Relaxed point defects in Ag2CdSnSe2S2 (C2)

Each is one defect in a periodic cell, named by the atoms that it adds and removes. Nearby atoms may have rearranged, and its site needn't be the most stable one. Unless it was free, the lattice is the bulk crystal's, which may come from another functional.

One interstitial H atom (Ag12Cd6HS12Se12Sn6, charge +1), loosely relaxed in r2SCAN+rVV10:
49
Lattice="4.1672 -8.7172 5.3122 4.1672 8.7172 5.3122 -5.0877 0 10.513" pbc="T T T"
S 0.498 1.35 1.852
H 0.433 2.244 2.913
Ag 1.621 -3.091 3.745
Se -0.393 -1.439 4.524
Ag 2.022 3.263 4.478
Cd 4.063 -5.642 5.178
Cd 4.142 0.074 5.34
Cd 4.198 5.908 5.364
Se 1.987 -4.299 6.054
Se 1.997 1.406 6.185
Ag -0.102 -0.267 6.844
S -1.922 1.401 7.244
S 4.791 4.275 7.241
S 4.781 -1.484 7.284
Sn 2.887 -2.834 7.934
Sn 2.904 2.964 8.014
S 1.036 4.367 8.639
S 1.016 -1.497 8.683
Ag -0.908 2.849 8.992
Ag -1.07 -2.855 9.11
Ag 5.719 -0.142 9.147
Se 3.717 -4.465 9.739
Se -3.016 -1.253 9.941
Se 3.76 1.506 9.907
Cd 1.573 -5.788 10.629
Cd 1.65 0.066 10.618
Cd 1.653 5.863 10.633
Se -0.489 -4.275 11.268
Se -0.424 1.592 11.278
Se 6.16 -1.48 11.356
Ag 4.133 -3.214 12
Ag -2.359 0.056 12.168
Ag 4.169 2.776 12.153
S 2.293 -1.551 12.507
S 2.304 4.368 12.598
Sn 0.332 -8.638 13.236
Sn 0.35 -2.824 13.185
Sn 0.406 3.009 13.225
Sn 6.884 -0.057 13.311
S -1.427 4.513 13.775
S -1.552 -1.505 13.918
S 5.093 1.387 13.982
Ag 3.127 -0.166 14.386
Se 1.172 -4.347 15.061
Se 1.161 1.5 15.128
Se 3.716 -1.402 16.631
Ag 1.603 -2.967 17.215
Ag 1.711 2.809 17.346
S 2.566 1.387 19.194

One interstitial H atom (Ag12Cd6HS12Se12Sn6, charge -1), loosely relaxed in r2SCAN+rVV10:
49
Lattice="4.1672 -8.7172 5.3122 4.1672 8.7172 5.3122 -5.0877 0 10.513" pbc="T T T"
Ag 1.422 -2.977 3.832
Ag 1.653 2.853 4.034
Se -0.529 -1.359 4.52
Cd 4.065 0.034 5.332
Cd 4.073 5.961 5.408
Se 2.003 -4.347 6.04
Se 1.978 1.443 6.156
Ag -0.084 -0.259 6.808
S -1.937 1.426 7.246
S 4.819 4.307 7.24
S 4.743 -1.526 7.272
Sn 3.039 -8.356 7.837
Sn 2.867 -2.898 7.952
Sn 2.92 2.994 7.963
S 1.031 -1.491 8.673
S 1.016 4.308 8.667
Ag -1.052 2.913 9.035
Ag -0.989 -2.944 9.054
Ag 5.83 -0.354 9.203
Se 3.62 -4.427 9.844
Se -3.028 -1.391 9.84
Se 3.925 1.533 9.789
Cd 1.472 -5.858 10.528
Cd 1.872 0.077 10.526
Cd 1.654 5.885 10.604
Se -0.196 1.565 11.203
Se -0.551 -4.3 11.287
Se 6.129 -1.467 11.497
H -2.568 2.763 11.704
Ag -2.165 -0.089 11.932
Ag 4.156 -3.153 12.079
Ag 4.182 2.678 12.15
S -3.609 2.025 12.183
S 2.27 -1.516 12.473
S 2.307 4.317 12.553
Sn 0.303 -2.757 13.119
Sn 0.341 -8.634 13.239
Sn 0.421 2.982 13.246
S -1.637 -1.506 13.877
S -1.447 4.354 13.945
S 4.995 1.286 14.006
Ag 3.134 -0.285 14.428
Se 1.155 -4.137 15.049
Se 1.13 1.41 15.128
Cd -0.96 -5.652 15.724
Se 3.678 -1.455 16.701
Ag 1.649 2.726 17.342
Ag 1.637 -3.034 17.444
S 2.568 1.37 19.227

One interstitial H atom (Ag12Cd6HS12Se12Sn6, atomic moments summing to 0.7 μB), loosely relaxed in r2SCAN+rVV10:
49
Lattice="4.1672 -8.7172 5.3122 4.1672 8.7172 5.3122 -5.0877 0 10.513" pbc="T T T"
S 0.688 1.762 1.9
Ag 1.425 -2.987 3.729
Ag 1.81 2.762 3.913
Se -0.493 -1.398 4.583
Cd 4.029 0.069 5.307
Cd 4.029 5.886 5.372
Se 1.993 -4.26 5.995
Se 1.938 1.466 6.136
Ag -0.038 -0.27 6.881
S 4.714 -1.484 7.235
S -1.944 1.38 7.161
S 4.812 4.274 7.191
Sn 2.847 -2.857 7.94
Sn 2.898 3 7.948
S 1.055 4.413 8.628
S 0.997 -1.515 8.746
Ag -0.997 3.019 8.729
Ag 5.744 -0.189 9.111
Ag -1.143 -2.809 9.186
Se 3.708 -4.477 9.724
Se 3.812 1.553 9.83
Se -3.152 -1.257 9.947
Cd 1.534 -5.791 10.512
Cd 1.729 0.121 10.581
Cd 1.638 5.875 10.669
Se -0.298 1.784 11.085
Se -0.503 -4.291 11.294
Se 6.018 -1.541 11.302
Ag -1.643 -0.209 11.827
H -3.764 0.744 11.76
Ag 4.044 -3.233 11.998
Ag 4.176 2.821 12.093
S 2.254 -1.509 12.498
S 2.294 4.386 12.647
Sn 0.306 -8.605 13.215
Sn 0.336 -2.811 13.182
Sn 6.944 0.059 13.196
Sn 0.398 3.006 13.223
S -1.621 -1.533 13.871
S 4.99 1.396 13.944
S -1.489 4.383 13.859
Ag 3.16 -0.222 14.415
Se 1.202 -4.238 15.087
Se 1.103 1.407 15.074
Cd -0.987 -5.588 15.67
Se 3.656 -1.431 16.68
Ag 1.686 2.738 17.253
Ag 1.579 -2.997 17.387
S 2.554 1.427 19.187

One interstitial Zn atom (Ag12Cd6S12Se12Sn6Zn, charge +2), loosely relaxed in r2SCAN+rVV10:
49
Lattice="4.1672 -8.7172 5.3122 4.1672 8.7172 5.3122 -5.0877 0 10.513" pbc="T T T"
S 0.69 1.356 2.033
Ag 1.453 -2.902 3.79
Ag 1.647 2.813 3.799
Se -0.448 -1.306 4.64
Cd 4.172 -6.043 5.332
Cd 4.175 5.888 5.321
Se 2.199 -4.258 6.059
Se 2.006 1.555 6.074
Ag -0.023 0.001 6.904
S 4.656 -1.524 7.207
S -1.971 1.511 7.292
S 4.794 4.353 7.287
Sn 2.9 -8.661 7.959
Sn 2.89 3.021 7.972
Sn 2.772 -2.827 8.175
S 0.896 -1.444 8.704
S 0.961 4.278 8.729
Ag -0.991 -3.089 9.007
Ag 5.838 -0.274 9.123
Ag -0.793 2.561 9.183
Se 3.799 1.411 9.732
Se -2.956 -1.429 9.795
Se 3.776 -4.334 9.913
Cd 1.635 -5.762 10.581
Cd 1.637 0.164 10.589
Cd 1.621 5.921 10.58
Se -0.505 -4.333 11.255
Se 6.214 -1.459 11.407
Se -0.536 1.387 11.455
Ag 4.078 2.616 11.991
Ag -2.571 -0.299 12.121
Ag 4.217 -3.109 12.177
S 2.294 4.297 12.443
S 2.37 -1.433 12.489
Sn 0.501 -2.832 13.001
Sn 0.363 -8.658 13.219
Sn 0.378 3.017 13.192
S 5.234 1.518 13.867
S -1.527 4.35 13.876
S -1.372 -1.547 14.009
Ag 3.314 -0.011 14.299
Se 1.1 -4.302 15.091
Se 1.279 1.562 15.089
Cd -0.895 0.369 15.849
Zn -0.867 -2.943 15.865
Se 3.692 -1.324 16.56
Ag 1.76 -2.946 17.354
Ag 1.615 2.816 17.363
S 2.571 1.364 19.137

One interstitial Zn atom (Ag12Cd6S12Se12Sn6Zn), loosely relaxed in r2SCAN+rVV10:
49
Lattice="4.1672 -8.7172 5.3122 4.1672 8.7172 5.3122 -5.0877 0 10.513" pbc="T T T"
S 0.935 2.139 1.718
Sn -0.653 -0.438 2.629
Ag 1.537 -3.022 3.768
Ag 1.855 2.918 3.917
Se -0.496 -1.814 4.924
Cd 4.089 0.061 5.332
Cd 4.113 5.891 5.287
Se 2.073 -4.373 6.128
Se 2.011 1.544 6.066
Ag -0.077 -0.021 6.729
S 4.814 4.308 7.213
S 4.753 -1.385 7.342
S -1.972 1.511 7.287
Zn 3.035 -6.038 7.813
Sn 2.822 -2.687 7.942
Sn 2.903 3.028 7.964
S 0.917 -1.403 8.635
S 0.942 4.264 8.659
Ag -1.071 -2.928 8.957
Ag -0.997 2.756 9.2
Ag 5.89 -0.172 9.329
Se 3.57 -4.37 9.746
Se -3.026 -1.318 9.836
Se 3.811 1.54 9.824
Cd 1.645 0.208 10.491
Cd 1.396 -5.742 10.676
Cd 1.447 5.709 10.719
Se -0.616 -4.17 11.274
Se 6.103 -1.647 11.42
Se -0.523 1.417 11.368
Ag 4.062 -3.179 12.112
Ag -2.796 -0.002 12.125
Ag 4.125 2.419 12.294
S 2.31 -1.409 12.362
S 2.31 4.154 12.573
Sn 0.334 -2.616 13.071
Sn 0.32 -8.618 13.196
Sn 0.351 2.917 13.23
S -1.418 4.473 13.748
S -1.652 -1.442 13.861
S 5.563 1.288 14.007
Ag 3.34 -0.001 14.157
Se 1.329 -3.998 14.931
Se 1.176 1.374 15.086
Cd -0.758 -5.437 15.441
Se 3.664 -1.273 16.515
Ag 1.631 2.739 17.249
Ag 1.609 -2.848 17.3
S 2.586 1.463 19.163

One interstitial Zn atom (Ag12Cd6S12Se12Sn6Zn, charge +1, atomic moments summing to 0.7 μB), relaxed in r2SCAN+rVV10:
49
Lattice="4.1672 -8.7172 5.3122 4.1672 8.7172 5.3122 -5.0877 0 10.513" pbc="T T T"
S 0.577 1.566 1.867
Ag 1.553 -3.049 3.712
Ag 1.761 2.758 3.748
Se -0.352 -1.587 4.769
Cd 4.104 0.17 5.299
Se 2.001 1.575 6.049
Se 2.121 -4.341 6.118
Ag 0.028 -0.053 6.827
S 4.805 -1.387 7.212
S 4.811 4.292 7.201
S -1.917 1.457 7.269
Zn 2.891 -5.891 7.918
Sn 2.888 -2.635 7.92
Sn 3 8.393 7.902
Sn 2.91 3.009 7.954
S 0.963 -1.434 8.681
S 1.002 4.29 8.695
Ag -1.056 -2.904 9
Ag 5.842 -0.167 9.146
Ag -0.961 2.785 9.121
Se 3.657 -4.327 9.737
Se -3.05 -1.347 9.844
Se 3.817 1.513 9.809
Cd 1.679 0.163 10.553
Cd 1.622 5.824 10.648
Cd 1.475 -5.662 10.793
Se 6.063 -1.684 11.214
Se -0.575 -4.146 11.297
Se -0.472 1.48 11.321
Ag -2.499 -0.079 12.079
Ag 4.081 -3.162 12.198
Ag 4.045 2.508 12.202
S 2.287 -1.461 12.447
S 2.305 4.273 12.552
Sn 0.35 -8.632 13.195
Sn 0.335 -2.695 13.186
Sn 0.359 2.991 13.188
S -1.528 4.387 13.747
S -1.616 -1.47 13.947
S 5.36 1.427 14.037
Ag 3.172 0.034 14.226
Se 1.291 -4.142 15.048
Se 1.165 1.528 15.109
Cd -0.75 -5.641 15.604
Cd -0.958 5.817 15.769
Se 3.752 -1.278 16.492
Ag 1.731 -2.815 17.289
Ag 1.716 2.805 17.331
S 2.614 1.429 19.171

One interstitial B atom (Ag12BCd6S12Se12Sn6, charge +3), loosely relaxed in r2SCAN+rVV10:
49
Lattice="4.1672 -8.7172 5.3122 4.1672 8.7172 5.3122 -5.0877 0 10.513" pbc="T T T"
S 0.623 1.428 2.159
Sn -1.289 0.041 2.73
Ag 1.312 -2.641 3.557
Ag 1.688 2.861 3.908
Se -0.492 -1.246 4.766
Cd 4.158 -6.168 5.346
Cd 4.182 0.418 5.357
Se 2.486 -4.031 5.813
Se 1.962 1.517 6.096
S 4.677 -1.747 6.863
Ag -0.13 0.135 7.031
S 4.762 4.353 7.284
S -2.034 1.67 7.366
Sn 2.866 3.004 7.956
Sn 2.814 -2.856 8.093
S 0.905 -1.512 8.604
S 0.926 4.231 8.742
Ag -0.859 -3.245 8.908
Ag -0.715 2.438 9.29
Se -2.927 -1.565 9.567
Ag 6.094 0.088 9.623
Se 3.728 1.242 9.609
Se 3.781 -4.305 9.901
Cd 1.62 -5.705 10.573
Cd 1.555 0.036 10.552
Cd 1.621 5.867 10.58
Se -0.549 -4.322 11.259
Se 6.204 -1.539 11.53
Ag -2.937 -0.038 11.547
Se -0.586 1.247 11.536
Ag 3.956 2.418 11.857
Ag 4.13 -3.166 12.225
S 2.288 4.201 12.392
S 2.323 -1.475 12.497
Sn 0.452 -2.854 13.034
Sn 0.371 -8.654 13.106
Sn 0.348 2.978 13.189
S 5.311 1.684 13.762
S -1.529 4.357 13.853
Ag 3.378 0.171 14.045
S -1.386 -1.717 14.283
Se 1.29 1.517 15.049
Se 0.763 -4.043 15.309
B -0.913 -2.832 15.824
Cd -0.911 5.9 15.817
Se 3.779 -1.179 16.337
Ag 1.535 2.837 17.26
Ag 2.072 -2.744 17.421
S 2.638 1.453 19.019

One interstitial B atom (Ag12BCd6S12Se12Sn6, charge +1), loosely relaxed in r2SCAN+rVV10:
49
Lattice="4.1672 -8.7172 5.3122 4.1672 8.7172 5.3122 -5.0877 0 10.513" pbc="T T T"
S 0.679 1.538 2.007
Ag 1.566 3.118 3.731
Ag 1.591 -3.115 3.878
Se -0.263 -1.308 4.573
Cd 4.324 6.156 5.747
Se 2.068 1.667 5.899
Se 2.076 -4.481 6.041
Ag 0.173 0.07 6.831
S 4.633 -1.458 7.064
S -2.003 1.309 7.099
S 4.887 4.252 7.277
Sn 2.802 -2.846 7.86
Sn 2.947 2.948 7.921
Sn -3.758 -0.047 8.041
Sn 2.948 -8.52 8.078
S 0.918 -1.519 8.567
S 1.039 4.277 8.619
Ag -1.051 -3.095 8.926
Ag -0.776 2.518 8.9
Ag 5.773 -0.352 8.972
Se 3.802 1.362 9.725
Se 3.627 -4.186 9.879
Se -2.802 -1.377 9.973
Cd 1.687 -0.033 10.506
Cd 1.961 5.777 10.477
Cd 1.554 -5.642 10.614
Se -0.387 1.44 11.233
Se -0.55 -4.237 11.266
Se 6.284 -1.203 11.462
Se -0.343 6.738 11.652
Ag 4.388 -2.969 12.108
Ag 4.39 2.346 12.08
Ag -2.455 0.024 12.223
S 2.651 4.166 12.317
S 2.313 -1.559 12.496
Sn 0.44 3.268 12.815
B -0.84 5.163 12.848
Sn 0.356 -2.82 13.168
Ag 2.825 0.418 13.824
S -1.556 -1.554 13.916
S -2.079 5.229 14.12
S 5.119 1.304 14.194
Se 1.266 -4.504 14.891
Se 1.003 1.86 14.953
Cd -0.951 0.214 15.643
Cd -0.89 -5.822 15.736
Ag 1.176 -3.273 17.081
Ag 1.793 2.715 17.347
S 2.607 1.251 19.158

One interstitial B atom (Ag12BCd6S12Se12Sn6, charge -1), loosely relaxed in r2SCAN+rVV10:
49
Lattice="4.1672 -8.7172 5.3122 4.1672 8.7172 5.3122 -5.0877 0 10.513" pbc="T T T"
S 0.588 1.292 2.11
Ag 1.608 -2.587 3.747
Ag 1.652 2.814 3.778
Se -0.579 -1.35 4.662
Cd 4.114 5.969 5.685
Se 2.338 -4.233 5.797
Se 2.041 1.584 6.114
Ag -0.065 0.074 6.877
S 4.88 -1.396 7.145
S -2.075 1.571 7.1
S 4.886 4.329 7.476
Sn 3.034 -2.818 7.798
Sn 2.959 2.978 8.031
Sn 2.741 -8.578 8.089
S 1.197 -1.416 8.473
S 1.049 4.379 8.557
Ag -0.738 -2.905 8.889
Ag -0.643 2.632 8.871
Ag 5.681 -0.009 9.08
Se -3.135 -1.611 9.48
Se 3.72 -4.303 9.747
Se 3.71 1.566 10.013
Cd 1.435 -5.469 10.543
Cd 1.469 5.889 10.592
Cd 1.845 -0.214 10.703
Se -0.663 0.703 10.711
Se -0.542 -3.962 11.268
Se 6.155 -1.259 11.412
B -0.971 2.489 11.39
Ag -2.962 -0.533 11.805
Ag 4.199 -3.027 11.986
Ag 4.389 3.203 12.043
S 2.218 4.428 12.506
S 2.23 -1.679 12.67
Sn 0.173 3.251 13.185
Sn 0.265 -3.019 13.638
S -1.525 -1.209 13.7
S 5.082 1.63 13.907
Ag 3.076 0.158 14.087
S -1.637 4.527 14.228
Se 1.076 1.67 14.992
Cd -0.997 0.172 15.721
Cd -0.743 -5.958 15.884
Se 1.774 -5.038 16.066
Se 3.614 -1.188 16.389
Ag 1.836 2.954 17.17
Ag 1.879 -2.768 17.563
Sn 4.425 0.128 18.421
S 2.578 1.508 19.145

One interstitial B atom (Ag12BCd6S12Se12Sn6, atomic moments summing to 0.7 μB), loosely relaxed in r2SCAN+rVV10:
49
Lattice="4.1672 -8.7172 5.3122 4.1672 8.7172 5.3122 -5.0877 0 10.513" pbc="T T T"
S 0.664 1.509 2.028
Ag 1.539 3.093 3.727
Ag 1.599 -3.108 3.865
Se -0.293 -1.346 4.596
Cd 4.313 6.16 5.648
Se 2.118 1.657 5.891
Se 2.058 -4.455 6.051
Ag 0.175 0.082 6.797
S 4.649 -1.446 7.098
S -1.813 1.534 7.188
S 4.908 4.287 7.248
Sn -3.721 0.031 7.784
Sn 2.796 -2.818 7.861
Sn 2.992 2.954 7.897
Sn 2.94 -8.553 8.094
S 0.901 -1.499 8.553
S 1.113 4.315 8.586
Ag -1.15 -3.004 8.901
Ag 5.806 -0.311 8.976
Ag -0.67 2.628 9.073
Se 3.79 1.365 9.734
Se 3.628 -4.155 9.865
Se -2.878 -1.282 9.879
Cd 1.669 -0.04 10.502
Cd 1.906 5.756 10.538
Cd 1.601 -5.623 10.663
Se -0.539 -4.209 11.202
Se -0.373 1.407 11.316
Se 6.266 -1.199 11.463
Se -0.475 6.529 11.575
Ag 4.373 -2.957 12.105
Ag 4.404 2.335 12.097
Ag -2.489 -0.033 12.179
S 2.663 4.143 12.349
S 2.287 -1.576 12.497
B -0.887 5.071 12.834
Sn 0.459 3.239 12.904
Sn 0.33 -2.857 13.164
Ag 2.887 0.367 13.832
S -1.55 -1.543 13.92
S -2.126 5.177 14.127
S 5.144 1.316 14.228
Se 1.198 -4.566 14.853
Se 1.082 1.808 15.011
Cd -0.901 0.198 15.664
Cd -0.942 -5.86 15.757
Ag 1.066 -3.347 17.051
Ag 1.831 2.753 17.387
S 2.611 1.279 19.175

One interstitial B atom (Ag12BCd6S12Se12Sn6, charge +2, atomic moments summing to 0.7 μB), loosely relaxed in r2SCAN+rVV10:
49
Lattice="4.1672 -8.7172 5.3122 4.1672 8.7172 5.3122 -5.0877 0 10.513" pbc="T T T"
S 0.565 1.463 1.926
Ag 1.744 -2.768 3.678
Ag 1.605 2.692 3.808
Se -0.394 -1.388 4.554
Cd 3.983 -5.718 5.33
Se 2.006 -4.112 5.971
Se 2.141 1.606 6.111
Ag 0.254 -0.113 6.773
S -1.865 1.269 7.096
S 4.8 -1.412 7.277
S 5.056 4.378 7.267
Sn 2.877 -8.65 7.971
Sn 2.942 -2.81 7.953
Sn 3.112 3.074 7.994
S 1.03 -1.497 8.675
S 0.73 4.234 8.934
Ag -0.812 -3.134 9.103
Ag 5.867 -0.394 9.281
Se -2.906 -1.505 9.69
Se 3.84 -4.293 9.845
Se 3.957 1.48 9.819
B -0.258 3.131 9.823
Cd 1.719 -5.699 10.519
Cd 1.88 0.06 10.471
Cd 1.698 6.06 10.797
Se -0.326 1.717 11.147
Se -0.415 -4.354 11.367
Se 6.201 -1.614 11.547
Ag -2.815 -0.213 11.889
Ag 4.376 2.797 12.017
Ag 4.051 -3.156 12.199
S 2.258 -1.437 12.511
S 2.399 4.323 12.491
Sn 0.289 -2.683 13.145
Sn 0.486 3.147 13.328
S -1.488 -1.16 13.735
S 5.185 1.457 13.944
Ag 2.032 -5.754 14.031
S -1.534 4.281 13.953
Ag 3.245 -0.058 14.304
Se 1.263 1.539 15.101
Se 0.907 -3.978 15.312
Cd -0.887 0.166 15.859
Cd -0.861 5.873 15.892
Se 3.646 -1.36 16.553
Ag 1.767 2.7 17.42
Ag 1.745 -2.845 17.644
Sn 4.491 0.017 18.512
S 2.601 1.314 19.276

One interstitial Cu atom (Ag12Cd6CuS12Se12Sn6, charge +1), loosely relaxed in r2SCAN+rVV10:
49
Lattice="4.1672 -8.7172 5.3122 4.1672 8.7172 5.3122 -5.0877 0 10.513" pbc="T T T"
S 0.661 1.377 1.998
Ag 1.595 2.847 3.771
Ag 1.569 -3.016 3.873
Se -0.423 -1.366 4.571
Cd 4.134 0.177 5.287
Cd 4.164 5.906 5.356
Cu 4.458 -3.322 5.775
Se 2.03 1.565 6.037
Se 2.153 -4.298 6.107
Ag 0.002 -0.022 6.789
S 4.683 -1.526 7.212
S -1.952 1.48 7.247
S 4.795 4.368 7.307
Sn 2.89 -8.646 7.963
Sn 2.907 3.002 7.953
Sn 2.771 -2.795 8.119
S 0.896 -1.401 8.667
S 1 4.307 8.69
Ag -0.99 -3.02 9.029
Ag 5.833 -0.259 9.085
Ag -0.81 2.641 9.1
Se -2.987 -1.395 9.785
Se 3.793 1.427 9.755
Se 3.743 -4.297 9.908
Cd 1.61 -5.728 10.587
Cd 1.631 0.148 10.594
Cd 1.649 5.895 10.6
Se -0.511 -4.298 11.272
Se 6.198 -1.421 11.396
Se -0.514 1.477 11.39
Ag 4.156 2.668 12.002
Ag -2.53 -0.206 12.074
Ag 4.189 -3.059 12.176
S 2.282 -1.459 12.491
S 2.305 4.296 12.492
Sn 0.372 -2.794 13.114
Sn 0.354 -8.646 13.191
Sn 0.38 3.011 13.218
S -1.523 -1.515 13.929
S 5.197 1.48 13.915
S -1.519 4.344 13.917
Ag 3.23 -0.024 14.283
Se 1.198 -4.298 15.052
Se 1.207 1.523 15.114
Cd -0.871 -5.966 15.798
Se 3.709 -1.335 16.541
Ag 1.619 2.837 17.34
Ag 1.814 -2.966 17.373
S 2.577 1.385 19.13

One interstitial Cu atom (Ag12Cd6CuS12Se12Sn6, charge -1), loosely relaxed in r2SCAN+rVV10:
49
Lattice="4.1672 -8.7172 5.3122 4.1672 8.7172 5.3122 -5.0877 0 10.513" pbc="T T T"
S 1.191 1.854 1.609
Ag 1.416 -2.878 3.628
Ag 1.661 2.805 3.912
Se -0.528 -1.409 4.583
Cd 3.992 -5.699 5.177
Cd 4.008 0.051 5.332
Cd 4.01 6.007 5.344
Se 1.96 -4.227 5.926
Se 1.93 1.486 6.103
Ag -0.149 -0.193 6.824
S 4.765 4.317 7.134
S 4.717 -1.493 7.266
S -1.958 1.496 7.326
Sn 3.005 -8.381 7.91
Sn 2.854 -2.899 7.908
Sn 2.878 3.018 7.924
S 1.071 -1.433 8.642
S 0.938 4.273 8.651
Ag -0.966 -2.858 8.944
Ag 5.767 -0.352 9.226
Ag -1.101 2.874 9.267
Se 3.617 -4.472 9.762
Se -3.045 -1.427 9.787
Se 3.933 1.599 9.765
Cd 1.951 0.063 10.512
Cd 1.46 -5.836 10.562
Cd 1.647 5.82 10.575
Se -0.527 -4.19 11.21
Se -0.167 1.481 11.353
Se 6.072 -1.489 11.491
Ag -2.358 -0.087 11.926
Ag 4.152 -3.226 12.002
Cu -2.161 3.16 12.012
Ag 4.375 2.687 12.143
S 2.323 -1.54 12.451
S 2.414 4.279 12.51
Sn 0.322 -2.73 13.116
Sn 0.33 -8.619 13.227
Sn 0.619 2.923 13.328
S -1.621 -1.453 13.846
S -1.329 4.327 13.819
S 4.933 1.299 14.075
Ag 3.063 -0.264 14.4
Se 1.053 -4.194 15.075
Se 1.141 1.389 15.271
Se 3.735 -1.439 16.654
Ag 1.659 -2.886 17.348
Ag 1.754 2.902 17.368
S 2.511 1.333 19.161

One interstitial Cu atom (Ag12Cd6CuS12Se12Sn6, atomic moments summing to 0.7 μB), relaxed in r2SCAN+rVV10:
49
Lattice="4.1672 -8.7172 5.3122 4.1672 8.7172 5.3122 -5.0877 0 10.513" pbc="T T T"
S 0.669 1.38 1.97
Ag 1.625 2.807 3.782
Ag 1.621 -3.038 3.867
Se -0.367 -1.353 4.553
Cd 4.121 5.893 5.348
Cu 4.414 -3.331 5.852
Se 2.078 1.517 6.041
Se 2.159 -4.326 6.085
Ag -0.038 0.012 6.774
S 4.835 -1.464 7.156
S -1.988 1.493 7.253
S 4.779 4.366 7.298
Sn 2.909 -8.643 7.957
Sn 2.909 2.98 7.955
Sn 2.799 -2.708 8.154
S 0.772 -1.326 8.685
S 1.021 4.305 8.7
Ag -0.989 -3.027 9.058
Ag -0.845 2.69 9.084
Ag 5.794 -0.268 9.157
Se -3.026 -1.423 9.786
Se 3.763 1.424 9.789
Se 3.774 -4.391 9.936
Cd 1.617 -5.718 10.581
Cd 1.571 0.15 10.581
Cd 1.714 5.907 10.577
Se -0.52 -4.311 11.288
Se 6.167 -1.448 11.438
Se -0.533 1.526 11.387
Ag -2.52 -0.201 12.041
Ag 4.183 2.683 12.031
Ag 4.138 -3.116 12.164
S 2.271 -1.463 12.476
S 2.336 4.321 12.485
Sn 0.366 -2.792 13.121
Sn 0.342 -8.668 13.179
Sn 0.398 3.046 13.202
S -1.515 -1.484 13.912
S 5.201 1.455 13.927
S -1.53 4.344 13.897
Ag 3.217 -0.037 14.277
Se 1.157 -4.308 15.051
Se 1.252 1.577 15.097
Cd -0.937 -5.971 15.777
Cd -0.868 0.18 15.798
Se 3.753 -1.367 16.511
Ag 1.822 -2.967 17.345
Ag 1.612 2.835 17.381
S 2.554 1.339 19.126

One interstitial C atom (Ag12CCd6S12Se12Sn6, charge +2), loosely relaxed in r2SCAN+rVV10:
49
Lattice="4.1672 -8.7172 5.3122 4.1672 8.7172 5.3122 -5.0877 0 10.513" pbc="T T T"
C 0.324 1.357 2.498
Ag 1.576 2.691 3.579
Ag 1.666 -3.14 3.869
Se -0.392 -1.504 4.618
Cd 4.099 0.08 5.319
Cd 4.066 5.921 5.39
Se 1.976 1.541 5.965
Se 1.933 -4.394 6.162
Ag 0.046 -0.163 6.818
S 4.768 -1.465 7.248
S -1.868 1.417 7.225
S 4.793 4.358 7.258
Sn 2.892 -2.816 7.932
Sn 2.877 3.015 7.895
Sn 2.77 -8.701 8.184
S 0.991 4.341 8.63
S 1.008 -1.491 8.681
Ag -1.075 2.94 9.001
Ag -0.939 -3.011 9.143
Ag 5.74 -0.176 9.144
Se 3.799 -4.346 9.786
Se -3.064 -1.443 9.763
Se 3.791 1.561 9.775
Cd 1.727 0.119 10.531
Cd 1.664 -5.694 10.636
Cd 1.628 5.809 10.629
Se -0.347 1.65 11.214
Se -0.459 -4.312 11.367
Se 6.188 -1.305 11.456
Ag -1.979 -0.281 11.788
S -3.802 1.569 11.762
Ag 4.21 -3.106 12.04
Ag 4.004 2.651 12.138
S 2.359 -1.445 12.458
S 2.227 4.339 12.631
Sn 0.441 -2.732 13.148
Sn 0.368 -8.606 13.164
Sn 0.339 2.983 13.293
S -1.552 -1.513 13.872
S 5.109 1.472 14.036
S -1.625 4.286 13.97
Ag 3.18 -0.119 14.38
Se 1.165 -4.153 15.143
Cd -1.201 -5.235 15.209
Se 1.154 1.462 15.15
Se 3.709 -1.409 16.614
Ag 1.627 2.797 17.365
Ag 1.695 -2.935 17.477
S 2.589 1.378 19.199

One interstitial C atom (Ag12CCd6S12Se12Sn6, charge +4), loosely relaxed in r2SCAN+rVV10:
49
Lattice="4.1672 -8.7172 5.3122 4.1672 8.7172 5.3122 -5.0877 0 10.513" pbc="T T T"
S 0.67 1.487 2.009
Sn -1.207 0.085 2.682
Ag 1.649 3.273 3.552
Ag 1.421 -3.016 3.817
Se -0.379 -1.31 4.646
Cd 4.14 -5.806 5.304
Se 2.152 1.749 5.7
Cd 4.325 6.068 5.691
Se 2.037 -4.359 5.993
Ag 0.273 0.249 6.715
S -1.908 1.404 7.214
S 4.911 4.207 7.24
S 4.479 -1.235 7.342
Sn 2.962 2.89 7.838
Sn 2.711 -2.826 7.917
Sn -3.683 0.124 8.165
S 0.827 -1.437 8.492
S 1.063 4.235 8.54
Ag -0.955 -3.082 9.068
Ag -0.801 2.663 9.06
Ag 5.687 -0.17 9.251
Se 3.719 -4.194 9.829
Se 3.694 1.484 9.849
Se -2.821 -1.433 9.95
Cd 1.983 5.602 10.427
Cd 1.603 -0.034 10.453
Cd 1.688 -5.715 10.578
Se -0.477 -4.396 11.26
Se -0.468 1.437 11.337
Se 6.251 -1.43 11.448
Ag 4.205 -3.024 12.144
Ag 4.393 2.609 12.137
Ag -2.506 -0.06 12.214
S 2.213 -1.59 12.418
S 2.478 4.224 12.504
C -1.354 5.822 12.453
Sn 0.666 2.792 13.128
Sn 0.319 -2.917 13.151
S -1.279 4.677 13.61
S -1.591 -1.645 13.891
Ag 3.152 0.019 13.956
S 5.182 1.303 14.098
Se 1.239 -4.444 15.031
Se 1.259 1.421 15.165
Cd -0.987 0.064 15.646
Se 3.831 -1.747 16.78
Ag 0.896 -2.788 16.886
Ag 1.785 2.713 17.408
S 2.595 1.268 19.239
